Relaxed point defects in Na3Mo3CaCuO12 (Ia-3)

Each is one defect in a periodic cell, named by the atoms that it adds and removes. Nearby atoms may have rearranged, and its site needn't be the most stable one. Unless it was free, the lattice is the bulk crystal's, which may come from another functional.

One Ca vacancy (Ca3Cu4Mo12Na12O48, charge -2), loosely relaxed in r2SCAN:
79
Lattice="6.5099 6.5099 -6.5099 6.5099 6.5099 6.5099 6.5099 -6.5099 -6.5099" pbc="T T T"
O 12.344 0.654 -10.864
Mo 11.351 -0.201 -9.709
O 14.241 2.572 -9.372
O 10.231 0.917 -8.927
Mo 13.003 3.226 -8.295
O 9.078 3.795 -7.941
O 8.495 -0.749 -7.254
O 12.268 1.985 -7.25
O 13.701 4.405 -7.152
Mo 9.824 4.842 -6.701
Na 9.808 1.607 -6.61
Mo 9.742 -1.786 -6.518
Na 16.627 4.968 -6.377
O 7.443 2.06 -6.035
O 10.92 -0.64 -5.825
O 5.847 4.342 -5.836
O 8.678 5.843 -5.842
O 10.604 3.719 -5.584
O 15.081 6.99 -5.578
O 9.091 -2.861 -5.274
O 15.602 2.823 -5.253
Na 6.38 -3.614 -4.969
Na 12.918 3.298 -4.904
Mo 6.708 3.19 -4.845
O 12.264 5.768 -4.528
O 7.133 -0.688 -4.409
O 13.5 0.93 -4.444
O 9.329 1.245 -3.936
O 16.808 5.069 -3.941
O 10.161 7.759 -3.921
O 7.948 3.934 -3.795
O 5.598 2.403 -3.722
O 14.292 9.099 -3.695
Na 8.054 6.372 -3.6
Na 4.899 0.096 -3.302
Cu 9.764 3.255 -3.261
Cu 16.272 3.254 -3.256
Mo 11.236 6.512 -3.279
Mo 8.29 -0.002 -3.236
Na 14.629 6.41 -3.209
Na 11.474 0.136 -2.911
O 5.239 -2.591 -2.822
O 13.931 4.1 -2.796
O 11.577 2.573 -2.724
O 9.366 -1.25 -2.594
O 2.722 1.437 -2.57
O 10.196 5.265 -2.579
O 6.032 5.577 -2.068
O 12.393 7.2 -2.107
O 7.263 0.74 -1.986
Mo 12.818 3.316 -1.674
Na 6.614 3.209 -1.615
Na 13.155 10.118 -1.549
O 3.925 3.685 -1.261
O 10.433 9.369 -1.241
O 4.445 -0.483 -0.933
O 8.922 2.79 -0.925
O 10.848 0.669 -0.672
O 13.679 2.164 -0.68
O 8.607 7.147 -0.689
O 12.083 4.447 -0.484
Na 2.9 1.545 -0.133
Ca 6.511 -0.002 -0.002
Ca 6.509 6.508 -0.002
Ca 13.018 6.508 -0.003
Mo 9.785 8.295 0.004
Na 9.723 4.901 0.1
Mo 9.703 1.667 0.19
O 5.83 2.101 0.635
O 7.262 4.522 0.735
O 11.031 7.257 0.739
O 10.455 2.714 1.426
Mo 6.527 3.28 1.778
O 9.3 5.59 2.414
O 5.288 3.933 2.855
Mo 8.179 6.707 3.198
Cu 3.254 3.254 3.252
Cu 9.766 3.255 3.252
O 7.184 5.854 4.352

One Cu vacancy (Ca4Cu3Mo12Na12O48, charge -1), relaxed in r2SCAN:
79
Lattice="6.5099 6.5099 -6.5099 6.5099 6.5099 6.5099 6.5099 -6.5099 -6.5099" pbc="T T T"
O 12.404 0.809 -11.011
Mo 11.334 0.076 -9.797
O 13.957 2.389 -9.233
O 10.308 1.329 -9.088
Mo 12.884 3.231 -8.16
O 9.066 3.726 -7.645
O 8.621 -0.444 -7.373
O 7.315 -4.502 -7.128
O 13.756 4.417 -7.146
O 12.157 2.113 -6.956
Mo 9.738 -1.649 -6.648
Na 16.248 4.858 -6.649
Ca 13.017 0.001 -6.511
Na 9.738 1.665 -6.467
Mo 9.731 4.825 -6.437
O 7.177 2.104 -5.945
O 10.924 -0.637 -5.773
O 15.121 7.08 -5.843
O 8.517 5.894 -5.701
O 8.893 -2.723 -5.575
O 15.535 2.698 -5.165
O 10.441 3.8 -5.182
Na 6.636 -3.225 -4.86
Na 13.067 3.236 -4.844
Mo 6.436 3.286 -4.826
O 7.142 -0.74 -4.417
O 13.584 0.665 -4.406
O 12.572 5.651 -4.398
O 10.296 7.451 -4.123
O 9.208 1.343 -3.997
O 16.744 5.381 -3.955
O 5.183 2.575 -3.8
O 14.364 9.027 -3.81
O 7.64 3.954 -3.726
Cu 3.254 -3.253 -3.253
Na 11.366 -0.133 -3.283
Cu 9.762 3.256 -3.257
Cu 16.274 3.256 -3.257
Mo 11.37 6.378 -3.279
Na 14.684 6.559 -3.281
Na 4.842 -0.046 -3.234
Mo 8.157 0.133 -3.232
Na 8.161 6.644 -3.233
O 11.887 2.555 -2.786
O 5.163 -2.516 -2.702
O 14.346 3.93 -2.713
O 2.782 1.127 -2.555
O 10.315 5.167 -2.519
O 9.233 -0.94 -2.391
O 6.955 0.86 -2.112
O 5.939 5.843 -2.104
O 12.382 7.251 -2.093
Mo 13.091 3.222 -1.687
Na 6.464 3.28 -1.666
Na 12.882 9.738 -1.657
O 9.088 2.711 -1.329
O 3.991 3.809 -1.348
O 10.628 9.236 -0.941
O 11.008 0.613 -0.81
O 4.406 -0.568 -0.667
O 8.6 7.147 -0.74
O 12.351 4.407 -0.571
Mo 9.797 1.684 -0.075
Na 9.782 4.842 -0.056
Ca 6.509 0.001 -0.001
Ca 13.018 6.51 -0.002
Na 3.276 1.653 0.133
Mo 9.788 8.158 0.131
O 7.368 4.397 0.441
O 5.77 2.093 0.635
O 12.209 11.011 0.619
O 10.906 6.954 0.857
O 10.467 2.783 1.129
Mo 6.644 3.279 1.647
O 9.217 5.181 2.573
O 5.57 4.123 2.72
Mo 8.191 6.433 3.286
O 7.124 5.698 4.501
Ca 6.508 6.509 6.509

One interstitial O atom (Ca4Cu4Mo12Na12O49, charge -2), loosely relaxed in r2SCAN:
81
Lattice="6.5099 6.5099 -6.5099 6.5099 6.5099 6.5099 6.5099 -6.5099 -6.5099" pbc="T T T"
O 12.463 0.419 -11.041
Cu 9.889 -3.035 -9.765
Mo 11.339 0.134 -9.668
O 14.489 2.951 -9.373
O 10.188 1.456 -9.318
O 12.858 1.209 -8.681
O 11.672 -0.956 -8.226
Mo 13.066 3.077 -8.176
O 9.111 3.747 -7.611
O 8.757 -0.382 -7.519
O 7.338 -4.558 -7.093
O 13.949 4.281 -7.077
Mo 9.867 -1.591 -6.783
O 12.181 2.403 -6.653
Ca 12.916 0.163 -6.636
Ca 6.667 -0.011 -6.531
Ca 13.143 6.341 -6.484
Na 9.858 1.734 -6.449
Na 16.274 4.831 -6.407
Mo 9.781 4.858 -6.421
O 7.272 2.094 -5.867
O 8.558 6.023 -5.867
O 15.153 7.178 -5.771
O 10.904 -0.591 -5.698
O 8.872 -2.47 -5.646
O 15.691 2.693 -5.07
O 10.312 3.919 -5.024
Na 6.665 -3.029 -4.822
Mo 6.459 3.279 -4.806
Na 13.235 3.272 -4.846
O 7.107 -0.67 -4.395
O 12.633 5.638 -4.328
O 10.346 7.44 -4.067
O 9.227 1.389 -3.934
O 16.727 5.458 -3.943
O 5.235 2.539 -3.758
O 13.968 8.99 -3.786
O 7.587 4.061 -3.699
Na 11.376 0.141 -3.366
Na 14.74 6.728 -3.352
Na 8.117 7.112 -3.447
Cu 3.445 -3.195 -3.294
Cu 9.72 -2.986 -3.24
Na 4.914 -0.099 -3.165
Mo 8.208 0.121 -3.231
Cu 9.623 3.353 -3.182
Mo 11.412 6.348 -3.217
O 11.956 2.483 -2.752
O 5.373 -2.563 -2.663
O 14.392 3.857 -2.722
O 9.345 -1.018 -2.526
O 2.723 0.72 -2.416
O 10.384 5.159 -2.411
O 7.078 0.798 -2.024
O 12.393 7.252 -2.034
Mo 13.156 3.176 -1.671
Na 12.832 9.659 -1.682
Na 6.238 3.233 -1.616
O 9.09 2.804 -1.262
O 3.86 3.486 -1.273
O 10.568 9.231 -1
O 10.95 0.584 -0.869
O 4.544 -0.642 -0.642
O 12.461 4.415 -0.581
O 8.648 7.124 -0.611
Na 3.227 1.566 -0.177
Mo 9.836 1.719 -0.072
Na 9.853 4.887 -0.032
Mo 9.858 8.148 0.183
O 5.717 1.953 0.454
O 12.194 10.891 0.544
O 7.03 4.436 0.613
O 11.04 6.963 0.833
O 10.665 2.774 1.062
Mo 6.288 3.17 1.619
O 7.212 7.101 2.058
O 9.268 4.976 2.457
O 4.982 3.786 2.664
Mo 8.167 6.162 3.216
O 6.927 5.453 4.301
Ca 6.473 6.407 6.391

One interstitial Na atom (Ca4Cu4Mo12Na13O48, charge +1), loosely relaxed in r2SCAN:
81
Lattice="6.5099 6.5099 -6.5099 6.5099 6.5099 6.5099 6.5099 -6.5099 -6.5099" pbc="T T T"
Ca 13.013 0.005 -13.013
O 12.297 0.605 -10.921
Na 10.231 2.835 -9.761
Mo 11.374 -0.314 -9.718
O 14.405 2.511 -9.293
O 10.278 0.773 -8.884
Mo 13.208 3.277 -8.24
O 9.263 3.766 -7.832
O 8.535 -0.82 -7.331
O 12.295 2.086 -7.29
O 7.205 -4.403 -7.072
O 13.943 4.36 -7.019
Ca 6.588 0.027 -6.576
Mo 9.886 4.853 -6.561
Mo 9.785 -1.744 -6.483
Ca 12.967 0.02 -6.547
Na 16.347 4.812 -6.543
Ca 13.161 6.461 -6.484
Na 9.817 1.624 -6.449
O 7.44 2.094 -6.085
O 8.617 5.88 -5.867
O 10.865 -0.511 -5.756
O 15.194 7.111 -5.576
O 10.59 3.79 -5.355
O 9.113 -2.844 -5.268
O 15.574 2.562 -5.242
Na 6.698 -3.09 -4.939
Mo 6.692 3.213 -4.903
Na 13 3.327 -4.889
O 7.22 -0.702 -4.529
O 13.447 0.998 -4.476
O 12.498 5.688 -4.443
O 10.248 7.577 -4.057
O 9.293 1.313 -3.914
O 7.906 3.957 -3.853
O 16.834 4.959 -3.942
O 5.564 2.411 -3.824
O 14.248 9.202 -3.616
Mo 8.25 0.029 -3.273
Na 4.98 0.065 -3.307
Mo 11.339 6.422 -3.305
Na 11.366 0.145 -3.226
Cu 3.285 3.225 -3.225
Cu 9.766 3.252 -3.225
Na 14.688 6.213 -3.229
Na 8.196 6.388 -3.18
O 5.592 -2.398 -2.815
O 14.104 3.914 -2.818
O 9.304 -1.202 -2.588
O 2.766 1.48 -2.55
O 11.652 2.544 -2.64
O 10.291 5.194 -2.573
O 7.109 0.679 -2.07
O 6.11 5.551 -2.108
O 12.386 7.258 -2.124
Mo 12.934 3.275 -1.664
Na 6.571 3.161 -1.65
Na 12.58 9.498 -1.572
O 10.371 9.273 -1.236
O 8.957 2.665 -1.146
O 4.107 3.741 -1.142
O 10.901 0.481 -0.788
O 8.597 6.98 -0.752
O 4.532 -0.505 -0.747
O 12.245 4.503 -0.579
Mo 9.804 1.643 0.01
Na 9.855 4.861 -0.049
Mo 9.77 8.119 -0.028
Na 3.345 1.609 0.091
O 12.341 10.885 0.549
O 5.853 1.99 0.65
O 7.137 4.481 0.672
O 11.041 7.098 0.663
O 10.652 2.766 1.059
Mo 6.462 3.249 1.741
O 9.254 5.673 2.358
O 5.15 3.86 2.759
Mo 8.183 6.874 3.133
Cu 3.241 3.23 3.223
Cu 8.12 4.423 3.709
O 7.128 5.986 4.349

One interstitial Ca atom (Ca5Cu4Mo12Na12O48, charge +2), loosely relaxed in r2SCAN:
81
Lattice="6.5099 6.5099 -6.5099 6.5099 6.5099 6.5099 6.5099 -6.5099 -6.5099" pbc="T T T"
O 12.548 0.699 -10.855
Cu 9.743 -3.212 -9.741
Mo 11.323 -0.026 -9.742
O 14.372 2.596 -9.33
O 10.146 1.142 -9.173
Mo 13.114 3.311 -8.255
O 9.004 3.812 -8.087
O 12.276 2.017 -7.393
O 8.611 -0.419 -7.288
O 7.352 -4.388 -6.96
Na 9.951 1.702 -6.953
O 13.767 4.39 -6.996
Mo 9.741 4.871 -6.87
Ca 6.565 0.203 -6.501
Na 16.19 4.879 -6.523
Ca 12.886 6.467 -6.495
Mo 9.74 -1.511 -6.435
Ca 12.987 0.056 -6.434
O 10.687 3.783 -5.874
O 8.511 5.619 -5.812
O 10.874 -0.372 -5.655
O 7.297 2.291 -5.689
O 14.931 7.062 -5.548
O 15.492 2.716 -5.43
O 8.973 -2.557 -5.238
Na 6.666 -2.97 -4.856
Na 13.168 3.3 -4.868
Mo 6.223 3.416 -4.827
O 7.173 -0.474 -4.427
O 13.511 0.923 -4.443
O 12.4 5.599 -4.411
Na 9.24 3.552 -4.215
O 16.91 5.172 -3.968
O 10.132 7.452 -4.035
O 5.06 2.561 -3.809
O 7.23 4.34 -3.695
O 13.996 9.082 -3.683
O 9.368 1.424 -3.595
Na 11.372 0.011 -3.359
Na 4.842 0.139 -3.325
Mo 11.26 6.33 -3.273
Cu 9.673 -3.069 -3.222
Na 14.583 6.545 -3.203
Ca 8.047 6.613 -3.174
Mo 8.177 0.188 -3.121
O 5.495 -2.333 -2.777
O 12.024 2.562 -2.734
O 2.649 1.407 -2.577
O 14.42 4.014 -2.633
O 10.143 5.104 -2.606
O 9.132 -1.109 -2.41
O 12.272 7.168 -2.092
O 7.013 0.88 -1.973
Cu 10.326 2.75 -2.008
O 5.887 5.851 -1.965
Na 12.821 9.975 -1.684
Mo 13.188 3.317 -1.579
Na 6.353 3.32 -1.527
O 10.419 9.266 -1.323
O 4.019 3.905 -1.058
O 4.267 -0.328 -0.97
O 8.837 2.85 -0.872
O 8.562 7.02 -0.877
O 12.45 4.535 -0.513
O 10.822 0.624 -0.435
Na 3.302 1.783 -0.114
Mo 9.733 8.189 -0.116
Ca 12.976 0.029 0.001
Na 9.692 4.937 0.203
Mo 9.604 1.699 0.304
O 12.047 10.938 0.388
O 5.603 2.026 0.639
O 7.042 4.455 0.685
O 10.937 7.146 0.672
O 10.345 2.773 1.497
Mo 6.277 3.252 1.741
O 9.203 5.506 2.446
O 5.033 3.987 2.784
Cu 9.526 3.312 3.149
Mo 8.131 6.677 3.212
O 7.052 5.88 4.4

O in place of one Na atom (Ca4Cu4Mo12Na11O49, charge -1), loosely relaxed in r2SCAN:
80
Lattice="6.5099 6.5099 -6.5099 6.5099 6.5099 6.5099 6.5099 -6.5099 -6.5099" pbc="T T T"
O 12.415 0.918 -10.902
Cu 9.787 -3.219 -9.765
Mo 11.358 0.052 -9.764
Cu 9.77 3.25 -9.745
O 14.482 2.723 -9.221
O 10.256 1.212 -8.998
Mo 13.179 3.291 -8.186
O 9.101 3.761 -7.957
O 8.521 -0.509 -7.396
O 7.27 -4.434 -7.212
O 12.387 2.018 -7.225
O 13.804 4.446 -6.96
Mo 9.69 -1.673 -6.717
Na 9.759 1.612 -6.663
Mo 9.879 4.793 -6.729
Na 16.302 4.911 -6.352
Ca 6.594 6.553 -6.394
O 7.285 2.04 -6.088
O 10.927 -0.646 -5.952
O 8.731 5.892 -5.959
O 5.902 4.493 -5.81
O 15.036 7.025 -5.662
O 10.597 3.663 -5.583
O 8.952 -2.716 -5.52
O 15.665 2.83 -5.021
Mo 6.653 3.187 -4.857
Na 12.897 3.257 -4.892
Na 6.675 -3.253 -4.822
O 12.101 5.878 -4.558
O 7.184 -0.754 -4.456
O 13.52 0.742 -4.42
O 16.792 5.412 -4.054
O 9.365 1.188 -4.001
O 10.496 8.142 -4.006
O 5.461 2.475 -3.771
O 7.954 3.724 -3.814
O 13.899 8.906 -3.788
Na 4.891 -0.026 -3.268
Mo 8.286 -0.017 -3.27
Cu 9.814 3.091 -3.314
Na 14.592 6.528 -3.261
Mo 11.09 6.634 -3.303
Cu 9.825 -3.133 -3.219
Na 11.425 -0.009 -3.238
O 9.323 6.082 -2.854
O 5.49 -2.507 -2.775
O 13.929 4.117 -2.76
O 11.662 2.471 -2.735
O 9.351 -1.233 -2.536
O 2.704 1.153 -2.536
O 10.27 4.931 -2.534
O 7.197 0.739 -2.085
O 5.849 5.66 -2.097
O 12.213 7.124 -2.024
Na 6.665 3.249 -1.705
Mo 12.86 3.248 -1.674
Na 12.95 9.801 -1.641
O 3.804 3.738 -1.459
O 4.525 -0.586 -0.975
O 8.976 2.711 -1.033
O 10.617 9.317 -0.929
O 10.964 0.654 -0.561
O 8.63 7.258 -0.452
O 12.137 4.318 -0.43
Na 3.24 1.659 -0.182
Ca 6.55 6.471 -0.077
Ca 6.48 0.058 -0.021
Ca 12.975 6.441 -0.006
Na 9.72 4.86 0.129
Mo 9.704 1.678 0.179
Mo 9.874 8.255 0.269
O 5.627 2.191 0.356
O 7.252 4.412 0.653
O 10.995 7.035 0.947
O 10.3 2.775 1.441
Mo 6.316 3.256 1.629
O 9.175 5.272 2.543
O 5.172 4.108 2.688
Mo 8.116 6.482 3.269
O 7.002 5.748 4.464

O in place of one Na atom (Ca4Cu4Mo12Na11O49, charge -3), loosely relaxed in r2SCAN:
80
Lattice="6.5099 6.5099 -6.5099 6.5099 6.5099 6.5099 6.5099 -6.5099 -6.5099" pbc="T T T"
O 12.345 0.906 -10.876
Mo 11.314 -0.024 -9.768
O 14.551 2.752 -9.246
O 10.232 1.089 -8.924
Mo 13.202 3.244 -8.227
O 10.218 -2.716 -7.996
O 9.045 3.686 -7.965
O 8.455 -0.509 -7.279
O 12.484 1.918 -7.285
O 13.761 4.437 -7.003
Mo 9.839 4.761 -6.789
Mo 9.663 -1.673 -6.682
Na 9.722 1.562 -6.588
Ca 6.582 -6.356 -6.417
Na 16.234 4.947 -6.44
O 8.708 5.901 -6.063
O 10.932 -0.62 -6.012
O 7.224 2.085 -6.035
O 5.94 4.604 -5.699
O 14.972 7.023 -5.731
O 10.553 3.658 -5.603
O 9.054 -2.754 -5.432
O 15.525 2.79 -5.07
Na 6.655 -3.209 -4.886
Mo 6.675 3.262 -4.792
Na 12.809 3.484 -4.837
O 12.214 5.888 -4.61
O 13.523 0.672 -4.506
O 7.189 -0.809 -4.381
O 9.356 1.15 -4.081
O 16.713 5.371 -4.078
O 11.116 8.313 -4.01
O 8.036 3.743 -3.787
O 13.899 8.861 -3.772
O 5.482 2.59 -3.689
Cu 9.901 3.328 -3.352
Na 4.846 0.015 -3.253
Mo 8.304 -0.001 -3.255
Na 11.447 0.001 -3.271
Cu 16.102 3.305 -3.264
O 9.415 6.486 -3.293
Mo 11.127 6.509 -3.256
Na 14.451 6.488 -3.283
Cu 16.097 9.723 -3.263
Cu 9.902 9.753 -3.193
O 5.482 -2.605 -2.805
O 11.774 2.272 -2.743
O 13.906 4.152 -2.731
O 2.669 1.248 -2.591
O 9.365 -1.163 -2.455
O 11.115 4.694 -2.49
O 5.86 5.573 -2.158
O 7.218 0.809 -2.103
O 12.13 7.134 -1.842
Mo 12.684 3.398 -1.698
Na 12.76 9.454 -1.686
Na 6.668 3.197 -1.62
O 4.499 -0.657 -1.063
O 9.045 2.765 -1.068
O 10.54 9.386 -0.898
O 13.629 2.242 -0.659
O 10.922 0.629 -0.51
O 8.734 7.086 -0.481
O 12.134 4.34 -0.206
Na 9.841 4.867 -0.202
Ca 6.421 0.056 -0.069
Ca 6.597 6.348 -0.109
Na 3.311 1.654 0.11
Ca 12.927 6.445 0.087
Mo 9.662 1.682 0.175
O 5.619 2.163 0.21
Mo 9.835 8.249 0.262
O 7.114 4.262 0.667
O 11.01 7.186 1.072
O 10.224 2.719 1.491
Mo 6.171 3.105 1.699
O 9.187 5.294 2.597
O 5.244 4.227 2.737
Mo 8.101 6.524 3.25
O 7.011 5.853 4.485

O in place of one Ca atom (Ca3Cu4Mo12Na12O49, charge -2), loosely relaxed in r2SCAN:
80
Lattice="6.5099 6.5099 -6.5099 6.5099 6.5099 6.5099 6.5099 -6.5099 -6.5099" pbc="T T T"
O 12.258 0.775 -10.755
Mo 11.37 -0.242 -9.657
Cu 16.259 3.245 -9.738
O 14.138 2.614 -9.397
O 10.229 0.738 -8.753
Mo 12.916 3.189 -8.266
O 8.937 3.961 -7.852
O 7.44 -4.201 -7.381
O 12.273 1.886 -7.251
O 8.502 -0.761 -7.146
O 13.615 4.371 -7.125
Mo 9.867 4.893 -6.653
Mo 9.801 -1.803 -6.531
Na 9.795 1.549 -6.519
Na 16.728 4.917 -6.317
O 7.377 1.981 -6.027
O 11.023 -0.698 -5.848
O 10.677 3.653 -5.706
O 6.014 4.422 -5.742
O 8.85 5.903 -5.648
O 15.152 7.034 -5.632
O 9.204 -2.898 -5.288
O 15.661 2.827 -5.246
Na 6.271 -3.548 -4.944
Na 12.856 3.303 -4.874
Mo 6.778 3.152 -4.815
O 12.102 5.814 -4.616
O 13.569 0.905 -4.518
O 6.989 -0.829 -4.336
O 9.309 0.955 -4.097
O 16.852 5.062 -3.974
O 8.08 3.769 -3.755
O 5.578 2.423 -3.729
O 10.188 7.863 -3.721
O 14.264 9.094 -3.63
Na 8.073 6.456 -3.492
Mo 8.245 -0.156 -3.253
Na 4.865 0.054 -3.299
Na 11.461 0.052 -3.274
Cu 3.445 3.202 -3.319
Mo 11.246 6.529 -3.232
Cu 9.806 3.173 -3.087
Na 14.651 6.483 -3.104
O 11.615 2.495 -2.846
O 13.675 4.313 -2.775
O 5.09 -2.638 -2.726
O 2.831 1.421 -2.654
O 9.277 -1.429 -2.587
O 10.217 5.312 -2.475
O 6.153 5.516 -2.131
O 12.491 7.117 -2.102
O 7.332 0.733 -2.005
Mo 12.766 3.287 -1.684
Na 6.64 3.191 -1.62
Na 13.066 10.263 -1.505
O 3.979 3.716 -1.322
O 10.652 0.389 -1.052
O 10.635 9.358 -1.124
O 9 2.826 -1.013
O 4.456 -0.433 -0.946
O 8.613 7.257 -0.779
O 11.557 1.358 -0.361
O 12.037 4.304 -0.38
Na 3.035 1.561 -0.202
Ca 6.594 6.446 -0.051
Ca 6.545 0.004 -0.009
Ca 12.975 6.405 0.031
Mo 9.829 8.284 0.019
Na 9.749 4.923 0.146
Mo 9.741 1.747 0.154
O 5.813 2.094 0.681
O 7.339 4.441 0.685
O 10.945 7.108 0.773
O 10.237 2.828 1.478
Mo 6.548 3.285 1.791
O 9.23 5.475 2.512
O 5.359 4.05 2.841
Mo 8.185 6.727 3.213
Cu 9.603 3.452 3.289
O 7.132 6.011 4.402

O in place of one Ca atom (Ca3Cu4Mo12Na12O49, charge -3, atomic moments summing to 0.9 μB), loosely relaxed in r2SCAN:
80
Lattice="6.5099 6.5099 -6.5099 6.5099 6.5099 6.5099 6.5099 -6.5099 -6.5099" pbc="T T T"
O 12.299 0.761 -10.705
Mo 11.376 -0.239 -9.618
O 14.193 2.613 -9.378
O 10.207 0.742 -8.752
Mo 12.967 3.186 -8.25
O 8.978 3.939 -7.906
O 7.49 -4.169 -7.448
O 12.278 1.87 -7.276
O 8.505 -0.805 -7.18
O 13.639 4.343 -7.07
Mo 9.895 4.883 -6.694
Mo 9.809 -1.808 -6.524
Na 9.817 1.544 -6.512
Na 16.639 4.979 -6.266
O 7.391 1.956 -6.038
O 10.997 -0.655 -5.852
O 5.993 4.379 -5.79
O 10.692 3.643 -5.737
O 8.857 5.88 -5.69
O 15.163 6.915 -5.676
O 9.233 -2.89 -5.266
O 15.688 2.825 -5.256
Na 6.061 -3.532 -4.89
Na 12.84 3.317 -4.862
Mo 6.767 3.133 -4.839
O 12.084 5.819 -4.66
O 13.58 0.949 -4.503
O 7.026 -0.844 -4.394
O 9.307 0.992 -4.082
O 16.893 5.039 -3.939
O 8.054 3.78 -3.787
O 5.565 2.426 -3.736
O 10.175 7.831 -3.749
O 14.173 9.058 -3.59
Na 8.062 6.441 -3.523
Mo 8.236 -0.144 -3.277
Na 4.903 0.054 -3.294
Cu 3.509 3.186 -3.311
Mo 11.233 6.499 -3.262
Na 11.47 0.058 -3.191
Na 14.648 6.506 -3.232
Cu 9.792 9.769 -3.206
Cu 9.75 3.143 -3.026
O 11.585 2.468 -2.85
O 13.565 4.349 -2.779
O 5.172 -2.606 -2.716
O 9.267 -1.385 -2.559
O 2.874 1.433 -2.636
O 10.199 5.282 -2.519
O 7.243 0.719 -2.076
O 6.146 5.514 -2.079
O 12.463 7.103 -2.124
Mo 12.723 3.267 -1.675
Na 6.615 3.18 -1.611
Na 13.096 10.274 -1.524
O 4.014 3.7 -1.288
O 10.596 9.366 -1.178
O 4.483 -0.434 -0.961
O 10.799 0.376 -0.955
O 8.863 2.856 -0.998
O 8.622 7.233 -0.754
O 12.017 4.297 -0.368
O 11.622 1.451 -0.321
Na 3.051 1.561 -0.191
Ca 6.612 0.019 -0.011
Ca 12.988 6.379 -0.018
Ca 6.596 6.455 -0.016
Mo 9.842 8.289 -0.001
Mo 9.733 1.771 0.125
Na 9.722 4.874 0.218
O 5.807 2.113 0.64
O 10.994 7.146 0.743
O 7.322 4.488 0.792
O 10.211 2.891 1.521
Mo 6.502 3.276 1.809
O 9.278 5.548 2.489
O 5.297 4.048 2.849
Mo 8.218 6.763 3.205
Cu 9.593 3.392 3.299
O 7.184 5.992 4.38

O in place of one Cu atom (Ca4Cu3Mo12Na12O49, charge -1), relaxed in r2SCAN:
80
Lattice="6.5099 6.5099 -6.5099 6.5099 6.5099 6.5099 6.5099 -6.5099 -6.5099" pbc="T T T"
O 12.273 0.791 -11.083
Mo 11.273 0.112 -9.798
O 13.84 2.057 -9.498
O 10.287 1.412 -9.086
O 14.805 3.044 -8.933
Mo 13.077 3.278 -8.128
O 9.128 3.713 -7.662
O 8.625 -0.425 -7.366
O 7.386 -4.488 -7.077
O 12.318 2.124 -7.003
O 13.759 4.462 -6.971
Mo 9.769 -1.591 -6.618
Na 16.241 4.848 -6.6
Ca 6.513 0.021 -6.501
Na 9.826 1.67 -6.495
Mo 9.76 4.806 -6.431
O 7.132 2.15 -5.934
O 15.132 7.131 -5.856
O 10.948 -0.523 -5.79
O 8.495 5.801 -5.674
O 8.958 -2.654 -5.515
O 15.505 2.665 -5.251
O 10.503 3.78 -5.194
Na 6.698 -3.177 -4.894
Na 13.132 3.275 -4.86
Mo 6.358 3.318 -4.825
O 7.177 -0.7 -4.423
O 12.612 5.666 -4.38
O 10.314 7.421 -4.126
O 9.223 1.39 -3.999
O 16.658 5.414 -3.907
O 5.082 2.586 -3.833
O 14.229 8.991 -3.796
O 7.533 3.97 -3.69
Na 11.379 -0.062 -3.284
Cu 9.843 3.224 -3.268
Cu 16.27 3.275 -3.28
Mo 11.382 6.356 -3.272
Na 14.642 6.599 -3.258
Cu 16.242 9.732 -3.264
Na 4.865 -0.023 -3.237
Mo 8.157 0.194 -3.227
Na 8.187 6.331 -3.243
O 12 2.506 -2.804
O 14.433 3.906 -2.712
O 5.408 -2.414 -2.63
O 2.781 1.078 -2.557
O 10.327 5.115 -2.548
O 9.217 -0.855 -2.343
O 6.921 0.899 -2.129
O 5.898 5.873 -2.128
O 12.374 7.232 -2.074
Mo 13.173 3.202 -1.688
Na 6.391 3.256 -1.662
Na 12.92 9.727 -1.699
O 9.115 2.717 -1.363
O 4.016 3.847 -1.296
O 10.733 9.189 -0.909
O 11.051 0.669 -0.82
O 8.657 7.088 -0.82
O 4.389 -0.532 -0.638
O 12.411 4.41 -0.614
Mo 9.821 1.72 -0.085
Na 9.777 4.848 -0.057
Ca 0.024 0.006 -0.016
Ca 6.505 0.044 0.006
Ca 6.56 6.493 -0.044
Na 3.293 1.695 0.146
Mo 9.805 8.12 0.09
O 7.366 4.374 0.45
O 5.7 2.117 0.579
O 12.146 11.065 0.637
O 10.883 6.908 0.868
O 10.455 2.842 1.122
Mo 6.57 3.276 1.626
O 7.15 7.091 2.063
O 9.27 5.084 2.628
O 5.487 4.141 2.669
Mo 8.225 6.36 3.282
O 7.119 5.664 4.493
